Relaxed structures from a DFT study of Sb on Al's site at the intrinsic stacking fault on (111) in AlP (F-43m)

They can include metastable forms, forms that only their symmetry keeps from distorting, and reference structures, such as a clean host or a free molecule. Many lattices were held, and may come from another functional. Learned potentials proposed many of the starting structures, and made any amorphous part.

A periodic cell with the fault and a point defect at one site (95 Al, 96 P and 1 Sb atoms), relaxed in r2SCAN:
192
Lattice="11.6084 -6.7021 0 0 13.4042 0 0 0 25.2968" pbc="T T T"
Sb 11.604 -6.696 0.015
P 5.807 -3.353 2.358
P 9.679 -3.353 2.357
P 3.873 -0.004 2.359
P 7.742 -0.001 2.362
P 1.935 3.349 2.357
P 5.807 3.35 2.358
P 9.675 3.351 2.358
P 0.003 6.7 2.358
P 3.872 6.7 2.362
P 7.744 6.699 2.357
P 1.94 10.052 2.359
P 0.006 -0.004 2.698
Al 7.742 -4.47 3.148
Al 3.873 2.232 3.148
Al 0.003 8.934 3.148
Al 1.978 -1.142 3.218
Al 5.809 -1.119 3.152
Al 9.677 -1.118 3.151
Al 7.741 2.232 3.152
Al 0.004 2.274 3.216
Al 1.938 5.584 3.152
Al 5.807 5.583 3.151
Al 9.64 5.562 3.216
Al 3.874 8.933 3.152
P 7.745 -4.471 5.517
P 5.811 -1.122 5.522
P 9.679 -1.115 5.522
P 3.872 2.231 5.518
P 7.739 2.232 5.522
P 1.937 5.587 5.522
P 5.806 5.58 5.522
P 0.004 8.936 5.517
P 3.878 8.933 5.522
P 1.967 -1.135 5.573
P 0.004 2.262 5.571
P 9.652 5.568 5.571
Al 9.676 -5.586 6.317
Al 3.895 -2.248 6.342
Al 7.747 -2.236 6.308
Al 1.941 1.116 6.317
Al 5.806 1.112 6.308
Al 9.676 1.119 6.307
Al 0.004 4.49 6.341
Al 3.87 4.466 6.307
Al 7.723 4.455 6.341
Al 1.94 7.821 6.308
Al 5.811 7.814 6.308
Al 0.005 11.167 6.317
P 9.676 -5.586 8.684
P 3.885 -2.242 8.702
P 7.745 -2.236 8.677
P 1.941 1.117 8.684
P 5.807 1.114 8.677
P 9.677 1.117 8.677
P 0.004 4.479 8.701
P 3.872 4.466 8.677
P 7.733 4.461 8.701
P 1.94 7.819 8.677
P 5.81 7.816 8.677
P 0.005 11.166 8.684
Al 5.818 -3.358 9.482
Al 9.677 -3.351 9.476
Al 0.005 -0.002 9.472
Al 3.876 -0.002 9.476
Al 7.743 -0.001 9.47
Al 5.799 3.344 9.482
Al 9.677 3.348 9.475
Al 1.94 3.351 9.476
Al 0.004 6.711 9.481
Al 3.874 6.701 9.47
Al 7.742 6.7 9.476
Al 1.94 10.05 9.475
P 9.676 -3.352 11.849
P 0.003 -0.001 11.847
P 3.873 0 11.849
P 7.742 -0.001 11.845
P 9.678 3.349 11.849
P 1.939 3.35 11.849
P 3.872 6.701 11.845
P 7.742 6.702 11.849
P 1.937 10.051 11.849
P 5.812 -3.354 11.854
P 5.803 3.348 11.854
P 0.003 6.706 11.853
Al 9.677 -5.586 12.639
Al 3.873 -2.235 12.634
Al 7.744 -2.233 12.641
Al 1.938 1.116 12.639
Al 5.808 1.114 12.642
Al 9.675 1.117 12.642
Al 0.003 4.468 12.634
Al 3.871 4.469 12.642
Al 7.742 4.467 12.634
Al 1.94 7.819 12.642
Al 5.807 7.816 12.641
Al 0.003 11.17 12.639
P 9.675 -5.585 15.014
P 3.867 -2.232 15.006
P 7.74 -2.232 15.015
P 1.936 1.117 15.014
P 5.807 1.117 15.016
P 9.674 1.116 15.016
P 0.001 4.464 15.007
P 3.871 4.47 15.016
P 7.744 4.47 15.007
P 1.937 7.818 15.016
P 5.804 7.819 15.015
P 0.001 11.17 15.014
Al 9.675 -3.35 15.796
Al 5.799 -3.347 15.79
Al 0.001 0 15.799
Al 3.871 0 15.796
Al 7.74 0 15.804
Al 1.936 3.352 15.796
Al 5.811 3.355 15.791
Al 9.675 3.351 15.796
Al 0.001 6.696 15.792
Al 3.871 6.702 15.803
Al 7.74 6.702 15.796
Al 1.936 10.054 15.796
P 9.672 -3.351 18.164
P 5.79 -3.342 18.154
P 0 0.001 18.168
P 3.869 0.003 18.164
P 7.739 0.001 18.172
P 1.936 3.351 18.164
P 5.817 3.36 18.156
P 9.675 3.351 18.164
P 0 6.688 18.157
P 3.869 6.703 18.172
P 7.739 6.705 18.163
P 1.933 10.053 18.164
Al 7.722 -4.458 18.93
Al 3.884 2.244 18.932
Al 0 8.92 18.932
Al 1.936 -1.117 18.95
Al 5.801 -1.113 18.956
Al 9.672 -1.12 18.956
Al 0 2.237 18.951
Al 7.742 2.236 18.956
Al 1.935 5.582 18.956
Al 5.807 5.589 18.956
Al 9.672 5.585 18.951
Al 3.865 8.938 18.956
P 7.71 -4.451 21.288
P 1.936 -1.117 21.321
P 5.8 -1.112 21.327
P 9.672 -1.122 21.327
P -0.001 2.235 21.321
P 7.744 2.237 21.327
P 3.895 2.251 21.291
P 1.935 5.58 21.327
P 5.808 5.59 21.327
P 9.672 5.586 21.321
P -0.001 8.907 21.292
P 3.863 8.938 21.327
Al 9.641 -5.566 22.051
Al 3.869 -2.234 22.117
Al 7.733 -2.231 22.114
Al 1.965 1.134 22.054
Al 5.808 1.121 22.115
Al 9.673 1.112 22.115
Al -0.001 4.468 22.118
Al 3.874 4.472 22.115
Al 7.739 4.469 22.117
Al 1.933 7.814 22.115
Al 5.799 7.824 22.115
Al 0 11.137 22.055
P 9.446 -5.454 24.381
P 2.153 1.238 24.388
P 0.003 10.925 24.391
P 3.866 -2.232 24.491
P 7.713 -2.21 24.487
P 5.836 1.129 24.488
P 9.669 1.085 24.488
P 0.001 4.462 24.491
P 3.895 4.49 24.488
P 7.744 4.471 24.491
P 1.94 7.786 24.488
P 5.77 7.831 24.487
Al 5.8 -3.348 25.284
Al 9.644 -3.299 25.281
Al 3.93 -0.002 25.284
Al 7.739 0.002 25.288
Al 9.646 3.303 25.283
Al 1.964 3.4 25.282
Al 5.81 3.355 25.284
Al 0 6.695 25.284
Al 3.868 6.702 25.287
Al 7.679 6.702 25.281
Al 1.966 10.004 25.284
